Relaxed structures: P-3m1 NiTe2(0001) on Fd-3m Ge(111)

1 cell of NiTe2(0001) on 1 of Ge(111), with [1-210] along [10-1]; the film is strained by +3.9% and +3.9% in the plane and −5.4% along its normal. The learned potential PET-MAD placed the film on the substrate, for up to three pairs of terminations. DFT then relaxed up to 6 Å on each side of the interface, with the rest of the substrate held and the rest of the film rigid, and the same atoms of each slab alone.

The interface (14 Ge, 1 H, 3 Ni and 6 Te atoms), relaxed in r2SCAN+rVV10:
24
Lattice="4.0008 0 0 -2.0004 3.4648 0 0 0 50.4" pbc="T T F"
H 2.011 1.156 6.612
Ge 2.009 1.157 8.154
Ge 0.008 2.312 8.933
Ge 0.007 2.311 11.378
Ge 0.007 0.001 12.2
Ge 0 0 14.649
Ge 2 1.155 15.466
Ge 2 1.155 17.916
Ge 0 2.31 18.733
Ge 0 2.31 21.183
Ge 0 0 21.999
Ge 1.996 3.464 24.451
Ge 1.994 1.155 25.268
Ge 1.991 1.155 27.726
Ge -0.012 2.311 28.54
Te -0.033 2.321 31.22
Ni 1.965 1.166 32.43
Te 3.959 0.014 33.775
Te -0.008 2.309 36.3
Ni 1.992 1.155 37.532
Te 1.992 3.464 38.763
Te -0.002 2.308 41.367
Ni 2.002 1.153 42.578
Te 1.999 3.462 43.821

The strained slab of P-3m1 NiTe2(0001) alone (3 Ni and 6 Te atoms), relaxed in r2SCAN+rVV10:
9
Lattice="4.0008 0 0 -2.0004 3.4648 0 0 0 25.6" pbc="T T F"
Te -0.044 2.326 6.471
Ni 1.955 1.172 7.725
Te 3.941 0.025 8.968
Te -0.027 2.323 11.57
Ni 1.974 1.168 12.801
Te 3.974 0.013 14.033
Te -0.021 2.322 16.637
Ni 1.983 1.166 17.848
Te 3.98 0.011 19.091
